Relaxed structures from a DFT study of AlCl3 adsorbed on fluorinated monoclinic ZrO2(001), with 7.5 bridging F per nm²

They can include metastable forms and reference structures, such as a clean host or a free molecule. Learned potentials proposed many of the starting structures, and made any amorphous part.

A slab (AlCl3F16O56Zr32), relaxed in r2SCAN+rVV10 with the first 28 atoms held:
108
Lattice="10.2553 0 0 0 10.4642 0 0 0 31" pbc="T T F"
F 4.083 1.177 5
F 9.21 1.177 5.001
F 4.082 6.41 5.001
F 9.21 6.41 5
O 4.286 3.775 5.25
O 9.414 3.775 5.249
O 4.287 9.007 5.25
O 9.413 9.007 5.25
F 1.43 0.992 5.605
F 6.557 0.99 5.606
F 1.429 6.222 5.605
F 6.558 6.223 5.606
Zr 3.063 4.962 6.159
Zr 8.192 4.962 6.159
Zr 3.063 10.194 6.159
Zr 8.191 10.194 6.16
Zr 0.015 2.413 6.381
Zr 5.142 2.413 6.381
Zr 0.015 7.645 6.381
Zr 5.143 7.645 6.382
O 1.687 3.578 6.772
O 6.816 3.578 6.772
O 1.687 8.81 6.772
O 6.815 8.811 6.773
O 3.662 1.249 7.48
O 8.789 1.249 7.48
O 3.662 6.481 7.479
O 8.79 6.48 7.48
O 4.07 3.918 7.792
O 9.203 3.918 7.787
O 4.072 9.153 7.798
O 9.201 9.153 7.8
O 0.889 1.6 8.287
O 6.015 1.607 8.286
O 0.894 6.832 8.276
O 6.015 6.84 8.278
Zr 2.493 2.8 8.701
Zr 7.626 2.798 8.699
Zr 2.491 8.038 8.707
Zr 7.617 8.039 8.704
Zr 4.774 0.226 9.139
Zr 9.899 0.224 9.146
Zr 4.758 5.462 9.127
Zr 9.896 5.457 9.123
O 1.283 4.238 9.493
O 6.418 4.251 9.473
O 1.293 9.482 9.499
O 6.435 9.502 9.485
O 3.194 1.334 10.1
O 8.321 1.33 10.108
O 3.191 6.567 10.088
O 8.324 6.561 10.075
O 3.642 3.881 10.382
O 8.782 3.869 10.368
O 3.662 9.117 10.393
O 8.787 9.115 10.398
O 0.425 0.956 11.014
O 5.553 0.956 11.007
O 0.427 6.194 10.98
O 5.557 6.197 10.966
Zr 2.076 4.978 11.345
Zr 7.227 5.009 11.299
Zr 2.105 10.222 11.367
Zr 7.229 10.228 11.364
Zr 4.31 2.401 11.77
Zr 9.466 2.408 11.786
Zr 4.354 7.648 11.767
Zr 9.504 7.663 11.77
O 5.944 3.617 12.147
O 6.035 8.765 12.115
O 0.82 3.59 12.191
O 0.881 8.81 12.167
O 2.744 1.299 12.721
O 2.764 6.529 12.686
O 7.918 6.542 12.666
O 7.867 1.316 12.753
O 8.311 3.996 12.929
O 3.18 3.965 12.98
O 3.23 9.222 13.009
O 8.376 9.242 13.019
O 5.098 1.702 13.699
O 5.149 6.85 13.677
O 0.031 6.892 13.704
O 10.205 1.666 13.773
Zr 6.771 2.869 13.966
Zr 6.844 7.976 14.031
Zr 1.69 2.781 14.108
Zr 1.733 8.025 14.077
Zr 3.761 5.49 14.322
Zr 8.93 5.493 14.304
Zr 8.91 0.248 14.438
Zr 3.792 0.282 14.431
F 5.418 9.391 14.647
F 0.316 4.255 14.848
F 5.444 4.274 14.818
F 0.296 9.453 14.774
O 7.692 6.636 15.221
O 2.552 6.67 15.245
O 2.477 1.428 15.269
O 7.446 1.445 15.276
F 7.92 3.966 15.376
F 7.764 9.232 15.446
F 2.789 4.012 15.461
F 2.748 9.253 15.487
Al 7.251 1.345 17.037
Cl 5.253 0.474 17.116
Cl 9.273 0.445 17.188
Cl 7.222 3.02 18.285

A slab (AlCl3F16O56Zr32), relaxed in r2SCAN+rVV10 with the first 28 atoms held:
108
Lattice="10.2553 0 0 0 10.4642 0 0 0 31" pbc="T T F"
F 4.083 1.177 5
F 9.21 1.177 5.001
F 4.082 6.41 5.001
F 9.21 6.41 5
O 4.286 3.775 5.25
O 9.414 3.775 5.249
O 4.287 9.007 5.25
O 9.413 9.007 5.25
F 1.43 0.992 5.605
F 6.557 0.99 5.606
F 1.429 6.222 5.605
F 6.558 6.223 5.606
Zr 3.063 4.962 6.159
Zr 8.192 4.962 6.159
Zr 3.063 10.194 6.159
Zr 8.191 10.194 6.16
Zr 0.015 2.413 6.381
Zr 5.142 2.413 6.381
Zr 0.015 7.645 6.381
Zr 5.143 7.645 6.382
O 1.687 3.578 6.772
O 6.816 3.578 6.772
O 1.687 8.81 6.772
O 6.815 8.811 6.773
O 3.662 1.249 7.48
O 8.789 1.249 7.48
O 3.662 6.481 7.479
O 8.79 6.48 7.48
O 4.072 3.919 7.79
O 9.199 3.917 7.791
O 4.067 9.15 7.811
O 9.2 9.15 7.8
O 0.894 1.597 8.274
O 6.02 1.595 8.28
O 0.894 6.833 8.275
O 6.024 6.83 8.268
Zr 2.493 2.8 8.697
Zr 7.62 2.8 8.7
Zr 2.486 8.037 8.715
Zr 7.616 8.038 8.706
Zr 4.774 0.226 9.147
Zr 9.906 0.224 9.135
Zr 4.763 5.467 9.124
Zr 9.888 5.461 9.128
O 1.279 4.237 9.491
O 6.403 4.238 9.492
O 1.304 9.487 9.503
O 6.416 9.47 9.512
O 3.2 1.34 10.095
O 8.332 1.331 10.09
O 3.197 6.57 10.089
O 8.325 6.573 10.085
O 3.646 3.893 10.37
O 8.768 3.885 10.377
O 3.657 9.127 10.446
O 8.79 9.122 10.399
O 0.445 0.963 10.986
O 5.567 0.973 10.993
O 0.433 6.204 10.967
O 5.572 6.225 10.962
Zr 2.082 4.996 11.327
Zr 7.209 4.988 11.335
Zr 2.096 10.226 11.386
Zr 7.232 10.222 11.376
Zr 4.34 2.428 11.746
Zr 9.449 2.393 11.76
Zr 4.375 7.645 11.793
Zr 9.484 7.658 11.764
O 0.824 3.604 12.179
O 5.942 3.629 12.184
O 0.899 8.783 12.155
O 5.984 8.834 12.201
O 2.777 1.318 12.718
O 7.873 1.311 12.697
O 2.782 6.526 12.692
O 7.915 6.529 12.683
O 3.181 3.974 12.957
O 8.317 3.968 12.969
O 8.363 9.209 13.016
O 3.217 9.208 13.126
O 5.116 1.673 13.676
O 10.225 1.667 13.652
O 0.057 6.82 13.671
O 5.182 6.822 13.686
Zr 1.65 2.791 14.008
Zr 6.828 2.808 14.079
Zr 1.698 7.966 14.068
Zr 6.878 7.996 14.078
Zr 3.799 5.467 14.321
Zr 8.919 5.467 14.315
Zr 3.91 0.287 14.39
Zr 8.902 0.294 14.465
F 0.267 9.328 14.735
F 0.331 4.239 14.825
F 5.391 9.33 14.796
F 5.435 4.231 14.865
O 2.289 1.262 15.216
O 7.509 1.401 15.223
O 7.715 6.644 15.242
O 2.612 6.679 15.253
F 2.788 3.911 15.413
F 7.942 3.989 15.452
F 7.849 9.235 15.485
F 2.533 9.319 15.724
Cl 10.115 0.937 16.75
Al 2.075 0.309 16.76
Cl 4.441 0.775 16.85
Cl 2.014 10.037 18.73

A slab (AlCl3F16O56Zr32), relaxed in r2SCAN+rVV10 with the first 28 atoms held:
108
Lattice="10.2553 0 0 0 10.4642 0 0 0 31" pbc="T T F"
F 4.083 1.177 5
F 9.21 1.177 5.001
F 4.082 6.41 5.001
F 9.21 6.41 5
O 4.286 3.775 5.25
O 9.414 3.775 5.249
O 4.287 9.007 5.25
O 9.413 9.007 5.25
F 1.43 0.992 5.605
F 6.557 0.99 5.606
F 1.429 6.222 5.605
F 6.558 6.223 5.606
Zr 3.063 4.962 6.159
Zr 8.192 4.962 6.159
Zr 3.063 10.194 6.159
Zr 8.191 10.194 6.16
Zr 0.015 2.413 6.381
Zr 5.142 2.413 6.381
Zr 0.015 7.645 6.381
Zr 5.143 7.645 6.382
O 1.687 3.578 6.772
O 6.816 3.578 6.772
O 1.687 8.81 6.772
O 6.815 8.811 6.773
O 3.662 1.249 7.48
O 8.789 1.249 7.48
O 3.662 6.481 7.479
O 8.79 6.48 7.48
O 4.073 3.918 7.789
O 9.2 3.918 7.793
O 4.07 9.154 7.799
O 9.203 9.152 7.795
O 0.891 1.603 8.284
O 6.013 1.605 8.287
O 0.888 6.838 8.28
O 6.02 6.835 8.28
Zr 2.497 2.8 8.702
Zr 7.621 2.799 8.699
Zr 2.489 8.039 8.705
Zr 7.623 8.036 8.703
Zr 4.765 0.227 9.142
Zr 9.902 0.225 9.139
Zr 4.768 5.457 9.126
Zr 9.887 5.46 9.13
O 1.289 4.247 9.482
O 6.415 4.242 9.491
O 1.302 9.492 9.496
O 6.422 9.489 9.482
O 3.189 1.332 10.113
O 8.324 1.333 10.093
O 3.195 6.563 10.079
O 8.32 6.565 10.087
O 3.656 3.872 10.371
O 8.774 3.881 10.384
O 3.656 9.117 10.396
O 8.789 9.113 10.382
O 0.427 0.959 11.008
O 5.548 0.952 11.009
O 0.431 6.195 10.976
O 5.549 6.185 10.986
Zr 2.1 5.004 11.312
Zr 7.206 4.979 11.344
Zr 7.223 10.215 11.344
Zr 2.102 10.229 11.369
Zr 4.343 2.413 11.789
Zr 9.447 2.409 11.768
Zr 4.364 7.659 11.769
Zr 9.488 7.65 11.767
O 0.893 8.788 12.144
O 6.013 8.789 12.139
O 0.825 3.61 12.162
O 5.96 3.585 12.185
O 7.871 1.292 12.703
O 2.776 6.546 12.676
O 7.901 6.524 12.684
O 2.741 1.321 12.768
O 3.187 3.994 12.935
O 8.314 3.964 12.985
O 3.244 9.243 13.014
O 8.352 9.208 12.979
O 10.223 1.702 13.704
O 0.009 6.892 13.706
O 5.148 6.893 13.704
O 5.091 1.68 13.757
Zr 1.653 2.844 13.994
Zr 6.825 2.787 14.11
Zr 1.717 8.003 14.062
Zr 6.859 8.007 14.062
Zr 3.79 5.495 14.31
Zr 8.899 5.492 14.328
Zr 3.796 0.262 14.436
Zr 8.899 0.265 14.355
F 0.331 9.488 14.713
F 5.465 9.472 14.71
F 0.334 4.282 14.814
F 5.455 4.267 14.833
O 2.541 6.63 15.225
O 7.669 6.657 15.24
O 2.304 1.409 15.321
O 7.65 1.431 15.255
F 2.817 3.949 15.373
F 7.927 4.012 15.466
F 2.748 9.21 15.461
F 7.906 9.242 15.456
Cl 4.457 0.635 17.026
Al 2.334 1.31 17.118
Cl 0.801 10.426 17.669
Cl 2.193 3.097 18.198

A slab (F16O56Zr32), relaxed in r2SCAN+rVV10 with the first 28 atoms held:
104
Lattice="10.2553 0 0 0 10.4642 0 0 0 27" pbc="T T F"
F 4.083 1.177 5
F 9.21 1.177 5.001
F 4.082 6.41 5.001
F 9.21 6.41 5
O 4.286 3.775 5.25
O 9.414 3.775 5.249
O 4.287 9.007 5.25
O 9.413 9.007 5.25
F 1.43 0.992 5.605
F 6.557 0.99 5.606
F 1.429 6.222 5.605
F 6.558 6.223 5.606
Zr 3.063 4.962 6.159
Zr 8.192 4.962 6.159
Zr 3.063 10.194 6.159
Zr 8.191 10.194 6.16
Zr 0.015 2.413 6.381
Zr 5.142 2.413 6.381
Zr 0.015 7.645 6.381
Zr 5.143 7.645 6.382
O 1.687 3.578 6.772
O 6.816 3.578 6.772
O 1.687 8.81 6.772
O 6.815 8.811 6.773
O 3.662 1.249 7.48
O 8.789 1.249 7.48
O 3.662 6.481 7.479
O 8.79 6.48 7.48
O 4.071 3.919 7.796
O 9.2 3.919 7.796
O 4.071 9.152 7.796
O 9.199 9.151 7.796
O 0.892 1.598 8.277
O 6.02 1.599 8.278
O 0.893 6.831 8.277
O 6.02 6.831 8.278
Zr 2.493 2.8 8.704
Zr 7.621 2.801 8.703
Zr 2.493 8.033 8.704
Zr 7.62 8.033 8.704
Zr 4.766 0.229 9.133
Zr 9.893 0.229 9.133
Zr 4.766 5.461 9.134
Zr 9.893 5.461 9.133
O 1.286 4.242 9.497
O 6.413 4.242 9.497
O 1.286 9.474 9.497
O 6.413 9.474 9.497
O 3.197 1.334 10.086
O 8.325 1.335 10.087
O 3.198 6.566 10.086
O 8.326 6.567 10.087
O 3.654 3.884 10.39
O 8.781 3.885 10.39
O 3.654 9.116 10.39
O 8.781 9.117 10.39
O 0.434 0.973 10.986
O 5.562 0.972 10.987
O 0.435 6.205 10.986
O 5.563 6.205 10.986
Zr 2.089 4.989 11.344
Zr 7.217 4.989 11.344
Zr 2.089 10.221 11.344
Zr 7.217 10.222 11.345
Zr 4.356 2.423 11.775
Zr 9.483 2.423 11.775
Zr 4.356 7.655 11.775
Zr 9.483 7.655 11.774
O 0.844 3.606 12.186
O 5.971 3.606 12.186
O 0.843 8.838 12.187
O 5.971 8.838 12.187
O 2.77 1.303 12.691
O 7.897 1.303 12.691
O 2.77 6.535 12.691
O 7.898 6.536 12.691
O 3.202 3.975 12.989
O 8.33 3.975 12.989
O 3.202 9.207 12.989
O 8.33 9.207 12.989
O 0.013 1.669 13.72
O 5.141 1.669 13.721
O 0.014 6.902 13.721
O 5.142 6.901 13.721
Zr 1.706 2.802 14.089
Zr 6.834 2.802 14.089
Zr 1.706 8.034 14.089
Zr 6.834 8.034 14.089
Zr 3.775 0.271 14.329
Zr 8.903 0.271 14.329
Zr 3.775 5.503 14.33
Zr 8.903 5.503 14.33
F 0.31 4.259 14.837
F 5.437 4.258 14.838
F 0.309 9.491 14.838
F 5.438 9.492 14.838
O 2.548 1.451 15.246
O 7.676 1.45 15.246
O 2.548 6.683 15.246
O 7.676 6.683 15.246
F 2.775 4.039 15.472
F 7.903 4.039 15.471
F 2.775 9.271 15.472
F 7.902 9.271 15.472
